Relaxed crystal structures

TmPtSb (F-43m), relaxed in r2SCAN:
{"group": "F-43m", "cell": {"a": 6.511}, "sites": [["Tm", "4a", 0, 0, 0], ["Pt", "4c", 0.25, 0.25, 0.25], ["Sb", "4b", 0.5, 0.5, 0.5]]}

LiCaSb (F-43m), relaxed in r2SCAN:
{"group": "F-43m", "cell": {"a": 7.105}, "sites": [["Ca", "4a", 0, 0, 0], ["Li", "4b", 0.5, 0.5, 0.5], ["Sb", "4c", 0.25, 0.25, 0.25]]}

NaCaSb (F-43m), relaxed in r2SCAN:
{"group": "F-43m", "cell": {"a": 7.356}, "sites": [["Ca", "4a", 0, 0, 0], ["Na", "4b", 0.5, 0.5, 0.5], ["Sb", "4c", 0.25, 0.25, 0.25]]}

NaCaSb (P-62m), relaxed in r2SCAN:
{"group": "P-62m", "cell": {"a": 7.991, "c": 4.693}, "sites": [["Ca", "3g", 0.5851, 0, 0.5], ["Na", "3f", 0.2434, 0, 0], ["Sb", "1b", 0, 0, 0.5], ["Sb", "2c", "1/3", "2/3", 0]]}

KCaSb (F-43m), relaxed in r2SCAN:
{"group": "F-43m", "cell": {"a": 7.766}, "sites": [["Ca", "4a", 0, 0, 0], ["K", "4b", 0.5, 0.5, 0.5], ["Sb", "4c", 0.25, 0.25, 0.25]]}

NaSrSb (F-43m), relaxed in r2SCAN:
{"group": "F-43m", "cell": {"a": 7.632}, "sites": [["Sr", "4a", 0, 0, 0], ["Na", "4b", 0.5, 0.5, 0.5], ["Sb", "4c", 0.25, 0.25, 0.25]]}
